Relaxed surfaces of SrCu2Al3 (P6/mmm)

Miller indices refer to the conventional cell with roughly a = 5.5 Å, c = 4.1 Å. A slab's termination, or an adsorbate's site, needn't be the most stable one. Unless it was free, the lattice is the bulk crystal's, which may come from another functional.

A (10-10) slab (6 Al, 4 Cu and 2 Sr atoms), relaxed in r2SCAN with the first 6 atoms held:
12
Lattice="4.0903 0 0 0 5.5081 0 0 0 23.3502" pbc="T T F"
Cu 0 0 6.809
Al 2.045 1.402 7.158
Al 2.045 4.106 7.158
Cu 0 2.754 7.754
Sr 0 0 9.63
Al 2.045 2.754 9.63
Cu 0 2.754 11.286
Al 2.045 1.397 12.027
Al 2.045 4.111 12.027
Cu 0 0 12.761
Al 2.045 0 14.311
Sr 0 2.754 14.51

A (10-10) slab with S added as an adsorbate (12 Al, 8 Cu, 1 S and 4 Sr atoms), relaxed in r2SCAN with the first 12 atoms held:
25
Lattice="4.0903 5.5081 0 -4.0903 5.5081 0 0 0 23.3502" pbc="T T F"
Cu 0 0 6.809
Cu 0 5.508 6.809
Al -2.045 4.106 7.158
Al 2.045 4.106 7.158
Al -2.045 6.91 7.158
Al 2.045 6.91 7.158
Cu 0 2.754 7.754
Cu 0 8.262 7.754
Sr 0 0 9.63
Al -2.045 2.754 9.63
Al 2.045 2.754 9.63
Sr 0 5.508 9.63
Cu -0.006 2.792 11.317
Cu 0.004 8.3 11.318
Al 2.044 4.098 12.037
Al -2.046 6.893 11.969
Al 2.044 6.94 11.99
Al -2.046 4.122 12.069
Cu -4.081 5.495 12.781
Cu -0.011 5.496 12.78
Al 2.044 5.567 14.242
Al -2.046 5.579 14.316
Sr 0.028 2.741 14.601
Sr -0.032 8.249 14.601
S -2.047 6.853 16.126

A (10-10) slab with S added as an adsorbate (12 Al, 8 Cu, 1 S and 4 Sr atoms), relaxed in r2SCAN with the first 12 atoms held:
25
Lattice="4.0903 5.5081 0 -4.0903 5.5081 0 0 0 23.3502" pbc="T T F"
Cu 0 0 6.809
Cu 0 5.508 6.809
Al -2.045 4.106 7.158
Al 2.045 4.106 7.158
Al -2.045 6.91 7.158
Al 2.045 6.91 7.158
Cu 0 2.754 7.754
Cu 0 8.262 7.754
Sr 0 0 9.63
Al -2.045 2.754 9.63
Al 2.045 2.754 9.63
Sr 0 5.508 9.63
Cu 0 2.763 11.308
Cu 0 8.254 11.307
Al -2.046 4.11 12.016
Al 2.046 4.11 12.016
Al -2.045 6.908 12.016
Al 2.045 6.908 12.016
Cu 0 5.509 12.638
Cu 0 0.001 12.709
Al -2.058 5.511 14.29
Al 2.058 5.511 14.29
Sr 0 2.744 14.486
Sr 0 8.278 14.485
S 0 5.511 15.51

A (10-10) slab with S added as an adsorbate (12 Al, 8 Cu, 1 S and 4 Sr atoms), relaxed in r2SCAN with the first 12 atoms held:
25
Lattice="4.0903 5.5081 0 -4.0903 5.5081 0 0 0 23.3502" pbc="T T F"
Cu 0 0 6.809
Cu 0 5.508 6.809
Al -2.045 4.106 7.158
Al 2.045 4.106 7.158
Al -2.045 6.91 7.158
Al 2.045 6.91 7.158
Cu 0 2.754 7.754
Cu 0 8.262 7.754
Sr 0 0 9.63
Al -2.045 2.754 9.63
Al 2.045 2.754 9.63
Sr 0 5.508 9.63
Cu 0 2.754 11.315
Cu 0 8.262 11.315
Al -2.045 4.1 12.008
Al 2.045 4.101 12.046
Al -2.045 6.916 12.008
Al 2.045 6.916 12.046
Cu 0.005 5.508 12.75
Cu 4.085 5.508 12.75
Al -2.045 5.508 14.18
Al 2.045 5.508 14.3
Sr 0 2.754 14.679
Sr 0 8.262 14.679
S -2.045 5.508 16.321
